Relaxed structures: Mg2VBr6

The amount of Se in Mg2VBr6 was varied, by putting it in place of one Br atom in cells of 27 and 9 atoms. In each cell the atoms and the lattice relaxed.

Mg2VBr6 (P-31m), spin-polarized, relaxed in PBE (SIESTA):
{"group": "P-31m", "cell": {"a": 6.704, "c": 6.034}, "sites": [["Br", "6k", 0, 0.3359, 0.2452], ["Mg", "2d", "1/3", "2/3", 0.5], ["V", "1a", 0, 0, 0]]}

Se substituting for Br in Mg2VBr6 (P-31m), 5.56% Se, spin-polarized, relaxed in r2SCAN (VASP):
27
Lattice="-3.3074 5.7285 -5.9907 -6.6212 -0.0205 5.9747 3.3283 5.7239 5.9747" pbc="T T T"
Br -5.514 5.722 -1.499
Br -2.198 7.636 -1.499
Br -2.175 3.768 -1.44
V -3.305 5.725 -0.007
V -0.072 0.125 0.099
Se -1.046 1.812 1.493
Br -4.43 3.797 1.471
Br -7.711 5.713 1.467
Br -1.073 5.735 1.471
Br -4.417 7.651 1.476
Br -1.092 9.534 1.467
Mg -3.268 1.887 2.91
Mg -0.001 3.774 2.91
Mg -6.617 3.793 2.993
Mg -6.609 7.64 2.989
Mg 0.023 7.627 2.993
Mg -3.312 9.544 2.989
Br -5.493 1.89 4.483
Br -2.188 3.79 4.462
Br -5.535 5.717 4.476
Br 1.11 5.702 4.483
Br -2.183 7.652 4.476
Br -5.518 9.558 4.499
V -3.294 5.706 5.957
Br -4.388 3.786 7.443
Br -1.085 5.693 7.443
Br -4.411 7.64 7.455

Se substituting for Br in Mg2VBr6 (P-31m), 5.56% Se, spin-polarized, relaxed in PBEsol (VASP):
27
Lattice="-3.2756 5.6735 -5.9059 -6.5448 -0.0158 5.8874 3.2861 5.6601 5.8874" pbc="T T T"
Br -2.164 3.748 -1.387
Br -5.43 5.668 -1.446
Br -2.193 7.537 -1.446
V -3.273 5.669 -0.01
V -0.065 0.113 0.09
Se -1.031 1.786 1.445
Br -4.376 3.787 1.426
Br -7.645 5.658 1.423
Br -1.092 5.683 1.426
Br -4.365 7.56 1.422
Br -1.078 9.449 1.423
Mg -3.216 1.875 2.857
Mg -0.015 3.722 2.857
Mg -6.545 7.563 2.941
Mg -3.277 9.449 2.941
Mg -6.543 3.76 2.957
Mg 0.016 7.547 2.957
Br -5.431 1.856 4.434
Br -2.177 3.771 4.427
Br 1.108 5.632 4.434
Br -5.459 5.666 4.441
Br -2.178 7.561 4.441
Br -5.471 9.476 4.446
V -3.262 5.649 5.874
Br -4.333 3.762 7.302
Br -1.091 5.634 7.302
Br -4.359 7.551 7.32

Se substituting for Br in Mg2VBr6 (P-31m), 5.56% Se, spin-polarized, relaxed in PBE (SIESTA):
27
Lattice="-3.3516 5.8051 -6.0145 -6.7008 -0.0181 5.9962 3.3661 5.7941 5.9962" pbc="T T T"
Br -5.574 5.797 -1.473
Br -2.233 7.726 -1.473
Br -2.208 3.825 -1.421
V -3.349 5.801 -0.01
V -0.075 0.13 0.099
Se -1.057 1.831 1.49
Br -4.484 3.86 1.454
Br -7.817 5.792 1.452
Br -1.101 5.813 1.454
Br -4.471 7.744 1.454
Br -1.108 9.666 1.452
Mg -3.296 1.914 2.911
Mg -0.01 3.812 2.911
Mg -6.699 3.846 3.005
Mg -6.694 7.737 2.997
Mg 0.019 7.725 3.005
Mg -3.353 9.665 2.997
Br -5.561 1.909 4.513
Br -2.221 3.846 4.502
Br -5.6 5.792 4.516
Br 1.127 5.77 4.513
Br -2.216 7.746 4.516
Br -5.592 9.686 4.523
V -3.336 5.778 5.98
Br -4.44 3.839 7.444
Br -1.105 5.764 7.444
Br -4.468 7.739 7.456

Se substituting for Br in Mg2VBr6 (P-31m), 16.7% Se, spin-polarized, relaxed in r2SCAN (VASP):
9
Lattice="0.0136 -0.0236 5.9224 6.6352 0.0422 0.0151 3.3542 5.7251 -0.0151" pbc="T T T"
V 6.564 0.165 0.104
Br 2.248 3.819 1.431
Br 5.558 5.73 1.431
Se 5.592 1.85 1.494
Mg 3.381 1.916 2.919
Mg 6.64 3.797 2.919
Br 1.138 1.882 4.441
Br 7.79 5.723 4.441
Br 4.455 3.818 4.494

Se substituting for Br in Mg2VBr6 (P-31m), 16.7% Se, spin-polarized, relaxed in PBEsol (VASP):
9
Lattice="0.0148 -0.0256 5.8466 6.5513 0.0269 0.0163 3.2989 5.6602 -0.0163" pbc="T T T"
V 6.484 0.144 0.108
Br 2.161 0.006 1.399
Br 8.764 3.819 1.399
Se 5.526 1.803 1.459
Mg 3.337 1.892 2.882
Mg 6.543 3.743 2.882
Br 1.11 1.838 4.408
Br 7.703 5.644 4.408
Br 4.382 3.784 4.457

Se substituting for Br in Mg2VBr6 (P-31m), 16.7% Se, spin-polarized, relaxed in PBE (SIESTA):
9
Lattice="0.0135 -0.0234 5.9543 6.7138 0.0373 0.0148 3.3892 5.7957 -0.0148" pbc="T T T"
V 6.64 0.165 0.11
Br 2.221 0.011 1.43
Br 8.983 3.915 1.43
Se 5.661 1.861 1.493
Mg 3.43 1.938 2.929
Mg 6.709 3.831 2.929
Br 1.149 1.898 4.489
Br 4.502 3.869 4.532
Br 7.885 5.787 4.489
